Relaxed structures: P-4m2 HgCdTe2(100) [zincblende (110)] on I4/mmm Ca4Bi2O(001)

3 cells of HgCdTe2(100) on 4 of Ca4Bi2O(001), with [001] along [1-10]; the film is strained by +1.9% and −3.4% in the plane and +0.3% along its normal. The learned potential PET-MAD placed the film on the substrate, for up to three pairs of terminations. DFT then relaxed up to 6 Å on each side of the interface, with the rest of the substrate held and the rest of the film rigid, and the same atoms of each slab alone.

The interface (24 Bi, 48 Ca, 15 Cd, 15 Hg, 12 O and 30 Te atoms), relaxed in r2SCAN+rVV10:
144
Lattice="4.7218 4.7218 0 -9.4436 9.4436 0 0 0 60.48" pbc="T T F"
Ca -0.003 4.722 7.503
Ca 4.719 4.722 7.503
Ca -4.724 9.444 7.503
Ca -0.003 9.444 7.503
Bi 2.355 2.361 7.647
Bi -2.367 7.083 7.647
Bi 2.355 7.083 7.647
Bi -2.367 11.805 7.647
Ca -0.001 2.36 10.03
Ca -2.363 4.721 10.028
O -0.001 4.72 9.965
Ca 2.358 4.721 10.028
O 4.721 4.72 9.965
Ca -4.722 7.082 10.03
Ca -0.001 7.082 10.03
Ca -7.085 9.443 10.028
O -4.723 9.442 9.965
Ca -2.363 9.443 10.028
O -0.001 9.442 9.965
Ca -4.722 11.803 10.03
Bi -2.361 2.361 12.348
Bi 2.361 2.361 12.348
Bi -7.083 7.083 12.348
Bi -2.361 7.083 12.348
Ca 0 0 12.719
Ca -4.722 4.722 12.719
Ca 0 4.722 12.719
Ca -4.722 9.444 12.719
Ca -2.361 2.361 15.577
Ca 2.361 2.361 15.577
Ca -7.083 7.083 15.577
Ca -2.361 7.083 15.577
Bi 0 0 15.948
Bi -4.722 4.722 15.948
Bi 0 4.722 15.948
Bi -4.722 9.444 15.948
O -2.361 2.361 18.264
Ca 0 2.361 18.264
O 2.361 2.361 18.264
Ca -2.361 4.722 18.264
Ca 2.361 4.722 18.264
O -7.083 7.083 18.264
Ca -4.722 7.083 18.264
O -2.361 7.083 18.264
Ca 0 7.083 18.264
Ca -7.083 9.444 18.264
Ca -2.361 9.444 18.264
Ca -4.722 11.805 18.264
Bi 0 0 20.581
Bi -4.722 4.722 20.581
Bi 0 4.722 20.581
Bi -4.722 9.444 20.581
Ca -2.361 2.361 20.952
Ca 2.361 2.361 20.952
Ca -7.083 7.083 20.952
Ca -2.361 7.083 20.952
Ca 0 0 23.81
Ca -4.722 4.722 23.81
Ca 0 4.722 23.81
Ca -4.722 9.444 23.81
Bi -2.361 2.361 24.181
Bi 2.361 2.361 24.181
Bi -7.083 7.083 24.181
Bi -2.361 7.083 24.181
O 0.017 4.732 26.343
Ca 0.019 2.391 26.493
Ca -2.351 4.741 26.457
Ca 2.338 4.706 26.485
Ca -4.697 7.078 26.467
Ca -0.025 7.068 26.475
Ca -2.362 9.413 26.484
O -0.013 9.424 26.466
Ca -7.064 9.464 26.502
O -4.71 9.461 26.473
Ca -4.741 11.791 26.493
O 4.712 4.713 26.628
Bi 2.326 2.344 28.796
Bi -2.314 2.459 28.849
Bi -2.4 7.023 28.767
Bi -6.983 7.116 28.852
Ca 4.687 4.696 29.057
Ca -0.024 9.401 29.08
Ca -4.703 9.486 29.221
Ca 0.056 4.748 29.368
Cd -2.907 2.985 31.776
Cd -6.423 6.439 31.758
Te 1.823 4.907 32.042
Te -0.907 8.445 32.017
Te -4.498 11.111 32.021
Cd -5.067 13.675 32.807
Te -2.022 4.3 34.175
Hg -2.2 7.161 34.185
Te -5.064 7.29 34.16
Te -8.199 10.572 34.327
Hg 0.686 3.954 34.427
Hg -5.37 9.997 34.445
Cd -3.054 3.136 36.592
Te 2.033 5.075 36.596
Cd -6.202 6.284 36.592
Te -1.115 8.223 36.596
Cd -9.35 9.432 36.592
Te -4.263 11.37 36.596
Hg 0.865 3.946 38.907
Te -1.931 4.295 38.903
Hg -2.282 7.094 38.907
Te -5.078 7.443 38.903
Hg -5.43 10.242 38.907
Te -8.226 10.591 38.903
Cd -3.054 3.136 41.213
Te 2.033 5.075 41.218
Cd -6.202 6.284 41.213
Te -1.115 8.223 41.218
Cd -9.35 9.432 41.213
Te -4.263 11.37 41.218
Hg 0.865 3.946 43.529
Te -1.931 4.295 43.525
Hg -2.282 7.094 43.529
Te -5.078 7.443 43.525
Hg -5.43 10.242 43.529
Te -8.226 10.591 43.525
Cd -3.054 3.136 45.835
Te 2.033 5.075 45.839
Cd -6.202 6.284 45.835
Te -1.115 8.223 45.839
Cd -9.35 9.432 45.835
Te -4.263 11.37 45.839
Te -1.931 4.295 48.146
Te -5.078 7.443 48.146
Te -8.226 10.591 48.146
Hg 0.865 3.946 48.151
Hg -2.282 7.094 48.151
Hg -5.43 10.242 48.151
Te 2.063 5.135 50.417
Te -1.085 8.283 50.417
Te -4.232 11.431 50.417
Cd -3.003 3.216 50.539
Cd -6.151 6.363 50.539
Cd -9.299 9.511 50.539
Hg 0.541 3.624 52.145
Hg -2.607 6.772 52.145
Hg -5.754 9.92 52.145
Te -2.034 4.193 52.988
Te -5.182 7.341 52.988
Te -8.33 10.489 52.988

The strained slab of P-4m2 HgCdTe2(100) [zincblende (110)] alone (15 Cd, 15 Hg and 30 Te atoms), relaxed in r2SCAN+rVV10:
60
Lattice="4.7218 4.7218 0 -9.4436 9.4436 0 0 0 34.56" pbc="T T F"
Te 1.96 5.009 6.662
Te -1.188 8.157 6.663
Te -4.336 11.305 6.662
Cd 1.368 7.565 7.522
Cd -1.78 10.713 7.522
Cd -4.928 13.861 7.522
Hg 0.985 4.039 9.084
Hg -2.163 7.187 9.084
Hg -5.311 10.335 9.084
Te -1.849 4.352 9.268
Te -4.997 7.5 9.268
Te -8.145 10.648 9.268
Cd -3.044 3.155 11.516
Te 2.043 5.093 11.52
Cd -6.192 6.302 11.516
Te -1.105 8.241 11.52
Cd -9.34 9.45 11.516
Te -4.253 11.388 11.52
Hg 0.875 3.964 13.831
Te -1.921 4.313 13.827
Hg -2.273 7.112 13.831
Te -5.069 7.461 13.827
Hg -5.42 10.26 13.831
Te -8.216 10.609 13.827
Cd -3.044 3.155 16.137
Te 2.043 5.093 16.141
Cd -6.192 6.302 16.137
Te -1.105 8.241 16.141
Cd -9.34 9.45 16.137
Te -4.253 11.388 16.141
Te -1.921 4.313 18.449
Te -5.069 7.461 18.449
Te -8.216 10.609 18.449
Hg 0.875 3.964 18.453
Hg -2.273 7.112 18.453
Hg -5.42 10.26 18.453
Cd -3.044 3.155 20.759
Te 2.043 5.093 20.763
Cd -6.192 6.302 20.759
Te -1.105 8.241 20.763
Cd -9.34 9.45 20.759
Te -4.253 11.388 20.763
Hg 0.875 3.964 23.075
Te -1.921 4.313 23.07
Hg -2.273 7.112 23.075
Te -5.069 7.461 23.07
Hg -5.42 10.26 23.075
Te -8.216 10.609 23.07
Te 2.073 5.153 25.341
Te -1.075 8.301 25.341
Te -4.223 11.449 25.341
Cd -2.994 3.233 25.463
Cd -6.142 6.381 25.463
Cd -9.289 9.529 25.463
Hg 0.551 3.642 27.068
Hg -2.597 6.79 27.068
Hg -5.745 9.938 27.068
Te -2.024 4.211 27.912
Te -5.172 7.359 27.912
Te -8.32 10.507 27.912

The interface (24 Bi, 48 Ca, 15 Cd, 15 Hg, 12 O and 30 Te atoms), relaxed in r2SCAN+rVV10:
144
Lattice="4.7218 4.7218 0 -9.4436 9.4436 0 0 0 60.48" pbc="T T F"
Ca -0.003 4.722 7.499
Ca 4.719 4.722 7.499
Ca -4.724 9.444 7.499
Ca -0.003 9.444 7.499
Bi 2.355 2.361 7.643
Bi -2.367 7.083 7.643
Bi 2.355 7.083 7.643
Bi -2.367 11.805 7.643
Ca -0.001 2.36 10.026
Ca -2.363 4.721 10.024
O -0.001 4.72 9.961
Ca 2.358 4.721 10.024
O 4.721 4.72 9.961
Ca -4.722 7.082 10.026
Ca -0.001 7.082 10.026
Ca -7.085 9.443 10.024
O -4.723 9.442 9.961
Ca -2.363 9.443 10.024
O -0.001 9.442 9.961
Ca -4.722 11.803 10.026
Bi -2.361 2.361 12.344
Bi 2.361 2.361 12.344
Bi -7.083 7.083 12.344
Bi -2.361 7.083 12.344
Ca 0 0 12.715
Ca -4.722 4.722 12.715
Ca 0 4.722 12.715
Ca -4.722 9.444 12.715
Ca -2.361 2.361 15.573
Ca 2.361 2.361 15.573
Ca -7.083 7.083 15.573
Ca -2.361 7.083 15.573
Bi 0 0 15.944
Bi -4.722 4.722 15.944
Bi 0 4.722 15.944
Bi -4.722 9.444 15.944
O -2.361 2.361 18.26
Ca 0 2.361 18.26
O 2.361 2.361 18.26
Ca -2.361 4.722 18.26
Ca 2.361 4.722 18.26
O -7.083 7.083 18.26
Ca -4.722 7.083 18.26
O -2.361 7.083 18.26
Ca 0 7.083 18.26
Ca -7.083 9.444 18.26
Ca -2.361 9.444 18.26
Ca -4.722 11.805 18.26
Bi 0 0 20.577
Bi -4.722 4.722 20.577
Bi 0 4.722 20.577
Bi -4.722 9.444 20.577
Ca -2.361 2.361 20.948
Ca 2.361 2.361 20.948
Ca -7.083 7.083 20.948
Ca -2.361 7.083 20.948
Ca 0 0 23.806
Ca -4.722 4.722 23.806
Ca 0 4.722 23.806
Ca -4.722 9.444 23.806
Bi -2.361 2.361 24.177
Bi 2.361 2.361 24.177
Bi -7.083 7.083 24.177
Bi -2.361 7.083 24.177
O -4.706 9.456 26.238
Ca 0.023 2.343 26.449
Ca -7.071 9.468 26.436
O -4.732 14.141 26.391
Ca -2.351 4.747 26.499
O 0.006 4.737 26.477
Ca 2.365 4.681 26.478
Ca -4.696 7.124 26.489
Ca -0.031 7.07 26.491
Ca -2.393 9.423 26.48
Ca -4.754 11.787 26.455
O -0.013 9.433 26.624
Bi -7.128 11.742 28.741
Bi -2.268 2.375 28.83
Bi -2.407 7.074 28.804
Bi -7.032 7.18 28.797
Ca -0.049 9.425 29.084
Ca -4.726 14.11 29.144
Ca 0.006 4.742 29.182
Ca -4.695 9.5 29.546
Hg 3.154 6.287 31.643
Hg -7.389 7.827 31.668
Te 0.311 6.14 32.037
Te -2.763 9.656 32.043
Te -5.514 12.954 31.969
Hg -0.216 8.745 32.619
Te -0.268 2.404 34.113
Cd -6.862 11.755 34.131
Te -3.432 5.68 34.244
Te -6.582 8.922 34.173
Cd -3.861 8.485 34.316
Cd -0.669 5.107 34.431
Hg -1.409 1.412 36.549
Hg -4.557 4.56 36.549
Te 0.517 6.483 36.545
Hg -7.705 7.708 36.549
Te -2.631 9.631 36.545
Te -5.779 12.779 36.545
Te -0.242 2.541 38.859
Cd -0.607 5.324 38.855
Te -3.39 5.688 38.859
Cd -3.755 8.472 38.855
Te -6.537 8.836 38.859
Cd -6.903 11.62 38.855
Hg -1.409 1.412 41.171
Hg -4.557 4.56 41.171
Te 0.517 6.483 41.166
Hg -7.705 7.708 41.171
Te -2.631 9.631 41.166
Te -5.779 12.779 41.166
Te -0.242 2.541 43.481
Cd -0.607 5.324 43.477
Te -3.39 5.688 43.481
Cd -3.755 8.472 43.477
Te -6.537 8.836 43.481
Cd -6.903 11.62 43.477
Hg -1.409 1.412 45.792
Hg -4.557 4.56 45.792
Te 0.517 6.483 45.788
Hg -7.705 7.708 45.792
Te -2.631 9.631 45.788
Te -5.779 12.779 45.788
Te -0.242 2.541 48.103
Cd -0.607 5.324 48.098
Te -3.39 5.688 48.103
Cd -3.755 8.472 48.098
Te -6.537 8.836 48.103
Cd -6.903 11.62 48.098
Te 0.583 6.517 50.35
Te -2.565 9.665 50.35
Te -5.713 12.813 50.35
Hg -1.3 1.488 50.537
Hg -4.447 4.635 50.537
Hg -7.595 7.783 50.537
Cd -0.911 5.015 52.116
Cd -4.059 8.163 52.116
Cd -7.207 11.31 52.116
Te -0.339 2.438 52.971
Te -3.487 5.586 52.971
Te -6.635 8.734 52.971

The strained slab of P-4m2 HgCdTe2(100) [zincblende (110)] alone (15 Cd, 15 Hg and 30 Te atoms), relaxed in r2SCAN+rVV10:
60
Lattice="4.7218 4.7218 0 -9.4436 9.4436 0 0 0 34.56" pbc="T T F"
Te 0.423 6.397 6.662
Te -2.725 9.545 6.662
Te -5.873 12.693 6.662
Hg 2.971 5.797 7.521
Hg -0.177 8.946 7.522
Hg -3.324 12.094 7.521
Cd -0.571 5.397 9.079
Cd -3.719 8.545 9.079
Cd -6.867 11.693 9.078
Te -0.225 2.595 9.238
Te -3.373 5.744 9.239
Te -6.521 8.892 9.239
Hg 3.295 6.124 11.494
Te 0.499 6.473 11.489
Hg 0.147 9.272 11.494
Te -2.649 9.621 11.489
Hg -3.001 12.42 11.494
Te -5.797 12.769 11.489
Te -0.26 2.531 13.804
Cd -0.625 5.315 13.8
Te -3.408 5.679 13.804
Cd -3.773 8.462 13.8
Te -6.556 8.827 13.804
Cd -6.921 11.61 13.8
Hg 3.295 6.124 16.115
Te 0.499 6.473 16.111
Hg 0.147 9.272 16.115
Te -2.649 9.621 16.111
Hg -3.001 12.42 16.115
Te -5.797 12.769 16.111
Te -0.26 2.531 18.425
Cd -0.625 5.315 18.421
Te -3.408 5.679 18.425
Cd -3.773 8.462 18.421
Te -6.556 8.827 18.425
Cd -6.921 11.61 18.421
Hg 3.295 6.124 20.737
Te 0.499 6.473 20.733
Hg 0.147 9.272 20.737
Te -2.649 9.621 20.733
Hg -3.001 12.42 20.737
Te -5.797 12.769 20.733
Te -0.26 2.531 23.047
Cd -0.625 5.315 23.043
Te -3.408 5.679 23.047
Cd -3.773 8.462 23.043
Te -6.556 8.827 23.047
Cd -6.921 11.61 23.043
Te 0.565 6.507 25.295
Te -2.583 9.655 25.295
Te -5.731 12.803 25.295
Hg -1.318 1.478 25.482
Hg -4.466 4.626 25.482
Hg -7.613 7.774 25.482
Cd -0.929 5.005 27.061
Cd -4.077 8.153 27.061
Cd -7.225 11.301 27.061
Te -0.357 2.428 27.915
Te -3.505 5.576 27.915
Te -6.653 8.724 27.915
